Relaxed crystal structures

CoCl2 (P42/nmc), relaxed in r2SCAN+U+rVV10:
{"group": "P4_2/nmc", "origin": 1, "cell": {"a": 3.685, "c": 10.479}, "sites": [["Co", "2a", 0, 0, 0], ["Cl", "4d", 0, 0.5, 0.1282]]}

CoWCl5 (R3m), relaxed in r2SCAN+U+rVV10:
{"group": "R3m", "cell": {"a": 7.054, "c": 27.572}, "sites": [["W", "3a", 0, 0, 0.055], ["W", "3a", 0, 0, 0.9435], ["Co", "3a", 0, 0, 0.4135], ["Co", "3a", 0, 0, 0.2507], ["Cl", "3a", 0, 0, 0.3322], ["Cl", "9b", 0.8415, 0.1585, -0.0007], ["Cl", "9b", 0.1595, 0.8405, 0.1099], ["Cl", "9b", 0.1589, 0.8411, 0.8883]]}

CoTcCl5 (C2/m), relaxed in r2SCAN+U+rVV10:
{"group": "C2/m", "cell": {"a": 6.112, "b": 17.898, "c": 6.027, "beta": 108.74}, "sites": [["Co", "4g", 0, 0.1972, 0], ["Tc", "4g", 0, 0.4008, 0], ["Cl", "4i", 0.2169, 0.5, 0.231], ["Cl", "8j", 0.2363, 0.3002, 0.2341], ["Cl", "8j", 0.2529, 0.1042, 0.2328]]}

Co2WCl7 (P2/c), relaxed in r2SCAN+U+rVV10:
{"group": "P2/c", "cell": {"a": 11.902, "b": 7.043, "c": 6.174, "beta": 89.12}, "sites": [["Co", "2e", 0, 0.1255, 0.25], ["Co", "2e", 0, 0.6247, 0.25], ["W", "2d", 0.5, 0, 0], ["Cl", "2f", 0.5, 0.7256, 0.25], ["Cl", "4g", 0.3612, 0.1402, 0.2542], ["Cl", "4g", 0.1119, 0.1254, 0.58], ["Cl", "4g", 0.1126, 0.6245, 0.5791]]}

Co2TiCl7 (P2/c), relaxed in r2SCAN+U+rVV10:
{"group": "P2/c", "cell": {"a": 12.102, "b": 7.1, "c": 6.051, "beta": 99.2}, "sites": [["Co", "2e", 0, 0.1246, 0.25], ["Co", "2e", 0, 0.6256, 0.25], ["Ti", "2b", 0.5, 0.5, 0], ["Cl", "2f", 0.5, 0.7701, 0.25], ["Cl", "4g", 0.1121, 0.3744, 0.4526], ["Cl", "4g", 0.113, 0.1242, 0.9514], ["Cl", "4g", 0.3622, 0.3641, 0.2059]]}
